Relaxed structures from a DFT study of HfCl4 adsorbed on β-Si3N4(0001) with 6.0 Cl and 6.0 NH per nm²

They can include metastable forms and reference structures, such as a clean host or a free molecule. Learned potentials proposed many of the starting structures, and made any amorphous part.

A slab (Cl13H27HfN60Si45), relaxed in r2SCAN+rVV10 with the first 60 atoms held:
146
Lattice="13.1581 0 0 -6.5791 11.3953 0 0 0 30" pbc="T T F"
H 10.907 0.976 5
H 6.859 1.361 5
H 1.971 1.461 5
H 4.328 4.775 5
H 0.28 5.159 5
H 8.55 5.26 5
H -2.251 8.573 5
H 6.859 8.957 5
H 1.971 9.058 5
H 4.546 1.866 5.36
H -0.657 2.727 5.36
H 9.268 3.005 5.359
H -2.033 5.664 5.36
H 5.922 6.525 5.36
H 2.689 6.803 5.359
H 4.546 9.463 5.36
H -0.657 10.323 5.36
H -3.89 10.602 5.359
N 8.772 0 6.197
Si 10.487 0.212 6.197
Si 7.731 1.379 6.197
Si 1.52 2.207 6.197
N -0.203 2.392 6.197
N 4.609 2.426 6.197
N 8.752 2.779 6.197
N 2.193 3.798 6.197
Si 3.908 4.011 6.197
Si 1.152 5.177 6.197
Si 8.099 6.006 6.197
N -1.97 6.225 6.197
N 6.376 6.191 6.197
N 2.173 6.577 6.197
N -4.386 7.597 6.197
Si -2.672 7.809 6.197
Si 7.731 8.975 6.197
Si 1.52 9.804 6.197
N -0.203 9.989 6.197
N 4.609 10.023 6.197
N -4.406 10.375 6.197
N 4.386 0 7.649
N 10.985 1.02 7.649
N 1.97 1.372 7.649
N 6.782 1.406 7.649
Si 5.059 1.591 7.649
Si -1.152 2.42 7.649
Si 9.251 3.586 7.649
N -2.193 3.799 7.649
N 4.406 4.818 7.649
N 0.203 5.205 7.649
N 8.549 5.171 7.649
Si -1.52 5.389 7.649
Si 5.427 6.218 7.649
Si 2.672 7.384 7.649
N 4.386 7.597 7.649
N -2.173 8.617 7.649
N 1.97 8.969 7.649
N 6.782 9.003 7.649
Si 5.059 9.188 7.649
Si -1.152 10.017 7.649
Si -3.908 11.183 7.649
N 8.772 0 9.105
Si 10.489 0.206 9.098
Si 7.736 1.384 9.099
Si 1.513 2.209 9.099
N -0.214 2.389 9.098
N 4.618 2.419 9.098
N 8.755 2.79 9.098
N 2.193 3.799 9.105
Si 3.909 4.004 9.099
Si 1.156 5.182 9.098
Si 8.092 6.008 9.098
N -1.962 6.217 9.098
N 6.365 6.187 9.097
N 2.176 6.588 9.097
N -4.386 7.597 9.105
Si -2.67 7.803 9.098
Si 7.736 8.981 9.098
Si 1.513 9.806 9.098
N -0.214 9.985 9.098
N 4.618 10.016 9.097
N -4.404 10.387 9.098
N 4.386 0 10.648
N 10.968 1.026 10.551
N 1.983 1.384 10.551
N 6.786 1.389 10.551
Si 5.069 1.587 10.558
Si -1.16 2.413 10.559
Si 9.249 3.597 10.558
N -2.193 3.799 10.648
N 4.39 4.824 10.551
N 0.207 5.188 10.55
N 8.562 5.182 10.55
Si -1.51 5.386 10.559
Si 5.419 6.212 10.556
Si 2.67 7.395 10.556
N 4.386 7.597 10.645
N -2.19 8.623 10.551
N 1.983 8.98 10.551
N 6.786 8.987 10.551
Si 5.069 9.184 10.556
Si -1.16 10.01 10.558
Si -3.91 11.194 10.558
N -0.141 2.393 11.923
N 4.579 2.48 11.923
N 8.722 2.724 11.923
N 6.437 6.193 11.921
N -2.002 6.279 11.923
N 2.145 6.523 11.921
N -0.142 9.988 11.923
N 4.577 10.075 11.921
N -4.438 10.323 11.923
Si 10.464 0.219 11.992
Si 7.735 1.355 11.994
Si 1.538 2.223 11.994
Si 3.887 4.019 11.993
Si 1.158 5.155 11.991
Si 8.115 6.022 11.991
Si -2.694 7.818 11.994
Si 7.734 8.954 11.993
Si 1.537 9.818 11.993
N 8.771 -0.001 12.06
N 2.194 3.799 12.06
N -4.387 7.598 12.06
H 4.581 1.953 12.787
H -0.597 2.651 12.789
H 9.173 2.991 12.789
H -1.997 5.755 12.789
H 5.979 6.455 12.785
H 2.6 6.788 12.785
H 4.579 9.548 12.785
H -0.599 10.251 12.786
H -3.981 10.588 12.786
Cl 10.972 1.093 13.795
Cl 2.048 1.349 13.798
Cl 6.724 1.351 13.798
Cl 4.389 4.897 13.797
Cl 8.618 5.145 13.794
Cl 0.147 5.159 13.794
Cl -2.193 8.697 13.797
Cl 2.046 8.944 13.797
Cl 6.723 8.949 13.797
Cl -2.101 5.983 16.541
Cl -0.35 2.662 16.556
Cl 9.059 2.806 16.565
Hf -2.181 3.822 17.329
Cl -2.174 3.838 19.629

A slab (Cl13H27HfN60Si45), relaxed in r2SCAN+rVV10 with the first 60 atoms held:
146
Lattice="13.1581 0 0 -6.5791 11.3953 0 0 0 30" pbc="T T F"
H 10.907 0.976 5
H 6.859 1.361 5
H 1.971 1.461 5
H 4.328 4.775 5
H 0.28 5.159 5
H 8.55 5.26 5
H -2.251 8.573 5
H 6.859 8.957 5
H 1.971 9.058 5
H 4.546 1.866 5.36
H -0.657 2.727 5.36
H 9.268 3.005 5.359
H -2.033 5.664 5.36
H 5.922 6.525 5.36
H 2.689 6.803 5.359
H 4.546 9.463 5.36
H -0.657 10.323 5.36
H -3.89 10.602 5.359
N 8.772 0 6.197
Si 10.487 0.212 6.197
Si 7.731 1.379 6.197
Si 1.52 2.207 6.197
N -0.203 2.392 6.197
N 4.609 2.426 6.197
N 8.752 2.779 6.197
N 2.193 3.798 6.197
Si 3.908 4.011 6.197
Si 1.152 5.177 6.197
Si 8.099 6.006 6.197
N -1.97 6.225 6.197
N 6.376 6.191 6.197
N 2.173 6.577 6.197
N -4.386 7.597 6.197
Si -2.672 7.809 6.197
Si 7.731 8.975 6.197
Si 1.52 9.804 6.197
N -0.203 9.989 6.197
N 4.609 10.023 6.197
N -4.406 10.375 6.197
N 4.386 0 7.649
N 10.985 1.02 7.649
N 1.97 1.372 7.649
N 6.782 1.406 7.649
Si 5.059 1.591 7.649
Si -1.152 2.42 7.649
Si 9.251 3.586 7.649
N -2.193 3.799 7.649
N 4.406 4.818 7.649
N 0.203 5.205 7.649
N 8.549 5.171 7.649
Si -1.52 5.389 7.649
Si 5.427 6.218 7.649
Si 2.672 7.384 7.649
N 4.386 7.597 7.649
N -2.173 8.617 7.649
N 1.97 8.969 7.649
N 6.782 9.003 7.649
Si 5.059 9.188 7.649
Si -1.152 10.017 7.649
Si -3.908 11.183 7.649
N 8.772 0 9.104
Si 10.488 0.206 9.098
Si 7.735 1.384 9.098
Si 1.513 2.209 9.097
N -0.214 2.389 9.098
N 4.617 2.419 9.098
N 8.755 2.79 9.098
N 2.193 3.799 9.104
Si 3.909 4.004 9.098
Si 1.156 5.183 9.099
Si 8.092 6.008 9.098
N -1.961 6.217 9.098
N 6.365 6.187 9.098
N 2.176 6.588 9.098
N -4.386 7.597 9.104
Si -2.669 7.803 9.099
Si 7.736 8.98 9.098
Si 1.513 9.806 9.099
N -0.215 9.985 9.098
N 4.617 10.016 9.098
N -4.404 10.387 9.098
N 10.968 1.027 10.549
N 1.984 1.383 10.548
N 6.785 8.986 10.549
N 4.385 0 10.649
N 6.785 1.389 10.55
Si 5.068 1.588 10.557
Si -1.159 2.413 10.558
Si 9.249 3.596 10.557
N -2.193 3.799 10.649
N 4.389 4.825 10.55
N 0.207 5.188 10.551
N 8.563 5.182 10.55
Si -1.51 5.387 10.558
Si 5.419 6.212 10.557
Si 2.669 7.395 10.558
N 4.386 7.597 10.649
N -2.19 8.623 10.551
N 1.983 8.981 10.551
Si 5.069 9.185 10.558
Si -1.16 10.01 10.558
Si -3.91 11.193 10.558
N -0.139 2.391 11.922
N 4.578 2.481 11.922
N 8.72 2.725 11.922
N 6.438 6.189 11.922
N -2 6.28 11.924
N 2.14 6.525 11.924
N -0.142 9.987 11.924
N 4.578 10.079 11.922
N -4.44 10.321 11.922
Si 10.462 0.222 11.989
Si 7.733 1.356 11.993
Si 1.54 2.224 11.989
Si 3.887 4.02 11.993
Si 1.155 5.155 11.994
Si 8.117 6.02 11.993
Si -2.693 7.818 11.994
Si 7.734 8.95 11.99
Si 1.537 9.819 11.994
N 8.77 0.001 12.059
N 2.194 3.8 12.058
N -4.386 7.596 12.059
H 4.579 1.954 12.785
H -0.593 2.662 12.785
H 9.176 2.989 12.786
H -2 5.751 12.787
H 5.981 6.453 12.786
H 2.598 6.789 12.787
H 4.571 9.55 12.785
H -0.599 10.252 12.787
H -3.979 10.579 12.786
Cl 10.963 1.112 13.788
Cl 2.061 1.346 13.787
Cl 6.721 1.35 13.796
Cl 4.387 4.899 13.797
Cl 0.143 5.142 13.798
Cl 8.629 5.146 13.797
Cl -2.198 8.701 13.798
Cl 2.055 8.949 13.798
Cl 6.714 8.939 13.789
Cl -0.235 2.213 16.638
Cl -4.56 10.565 16.638
Cl 4.84 10.138 16.686
Hf 0.025 0.049 17.384
Cl 0.056 0.074 19.682

A slab (Cl13H27HfN60Si45), relaxed in r2SCAN+rVV10 with the first 60 atoms held:
146
Lattice="13.1581 0 0 -6.5791 11.3953 0 0 0 30" pbc="T T F"
H 10.907 0.976 5
H 6.859 1.361 5
H 1.971 1.461 5
H 4.328 4.775 5
H 0.28 5.159 5
H 8.55 5.26 5
H -2.251 8.573 5
H 6.859 8.957 5
H 1.971 9.058 5
H 4.546 1.866 5.36
H -0.657 2.727 5.36
H 9.268 3.005 5.359
H -2.033 5.664 5.36
H 5.922 6.525 5.36
H 2.689 6.803 5.359
H 4.546 9.463 5.36
H -0.657 10.323 5.36
H -3.89 10.602 5.359
N 8.772 0 6.197
Si 10.487 0.212 6.197
Si 7.731 1.379 6.197
Si 1.52 2.207 6.197
N -0.203 2.392 6.197
N 4.609 2.426 6.197
N 8.752 2.779 6.197
N 2.193 3.798 6.197
Si 3.908 4.011 6.197
Si 1.152 5.177 6.197
Si 8.099 6.006 6.197
N -1.97 6.225 6.197
N 6.376 6.191 6.197
N 2.173 6.577 6.197
N -4.386 7.597 6.197
Si -2.672 7.809 6.197
Si 7.731 8.975 6.197
Si 1.52 9.804 6.197
N -0.203 9.989 6.197
N 4.609 10.023 6.197
N -4.406 10.375 6.197
N 4.386 0 7.649
N 10.985 1.02 7.649
N 1.97 1.372 7.649
N 6.782 1.406 7.649
Si 5.059 1.591 7.649
Si -1.152 2.42 7.649
Si 9.251 3.586 7.649
N -2.193 3.799 7.649
N 4.406 4.818 7.649
N 0.203 5.205 7.649
N 8.549 5.171 7.649
Si -1.52 5.389 7.649
Si 5.427 6.218 7.649
Si 2.672 7.384 7.649
N 4.386 7.597 7.649
N -2.173 8.617 7.649
N 1.97 8.969 7.649
N 6.782 9.003 7.649
Si 5.059 9.188 7.649
Si -1.152 10.017 7.649
Si -3.908 11.183 7.649
N 8.772 0 9.105
Si 10.489 0.206 9.099
Si 7.736 1.384 9.099
Si 1.513 2.209 9.099
N -0.215 2.389 9.098
N 4.617 2.418 9.098
N 8.755 2.79 9.098
N 2.193 3.798 9.105
Si 3.909 4.004 9.099
Si 1.156 5.182 9.098
Si 8.091 6.007 9.099
N -1.962 6.217 9.098
N 6.365 6.187 9.098
N 2.176 6.588 9.097
N -4.386 7.597 9.105
Si -2.67 7.802 9.096
Si 7.735 8.981 9.098
Si 1.513 9.806 9.098
N -0.214 9.985 9.097
N 4.617 10.016 9.097
N -4.404 10.386 9.098
N -2.19 8.623 10.547
N 1.983 8.98 10.55
N 6.785 8.985 10.549
N 4.386 0 10.649
N 10.969 1.026 10.551
N 1.983 1.384 10.551
N 6.786 1.39 10.551
Si 5.069 1.588 10.558
Si -1.16 2.413 10.558
Si 9.248 3.597 10.559
N -2.193 3.799 10.649
N 4.389 4.824 10.551
N 0.207 5.188 10.551
N 8.562 5.182 10.551
Si -1.509 5.386 10.559
Si 5.418 6.212 10.557
Si 2.67 7.395 10.557
N 4.386 7.597 10.646
Si 5.069 9.184 10.557
Si -1.159 10.012 10.556
Si -3.91 11.193 10.558
N -0.141 2.393 11.923
N 4.579 2.481 11.923
N 8.72 2.726 11.924
N 6.436 6.191 11.922
N -2.001 6.28 11.924
N 2.143 6.523 11.921
N -0.138 9.993 11.919
N 4.578 10.077 11.921
N -4.44 10.321 11.922
Si 10.466 0.221 11.994
Si 7.735 1.356 11.994
Si 1.538 2.222 11.994
Si 3.886 4.019 11.994
Si 1.156 5.154 11.994
Si 8.114 6.019 11.994
Si -2.699 7.815 11.981
Si 7.731 8.953 11.993
Si 1.54 9.82 11.992
N 8.773 0.001 12.06
N 2.193 3.798 12.061
N 8.77 7.596 12.062
H 4.58 1.953 12.787
H -0.598 2.657 12.787
H 9.179 2.987 12.787
H -2.006 5.754 12.789
H 5.978 6.454 12.786
H 2.598 6.789 12.786
H 4.576 9.549 12.785
H -0.587 10.286 12.778
H -3.994 10.594 12.789
Cl 10.967 1.1 13.797
Cl 2.048 1.346 13.797
Cl 6.722 1.343 13.797
Cl 4.387 4.898 13.797
Cl 8.624 5.149 13.798
Cl 0.144 5.155 13.796
Cl -2.181 8.729 13.771
Cl 2.048 8.945 13.795
Cl 6.718 8.944 13.794
Cl -2.135 6.148 16.5
Cl -0.412 9.553 16.702
Cl -4.198 9.352 16.77
Hf -2.234 8.293 17.343
Cl -2.185 8.129 19.633
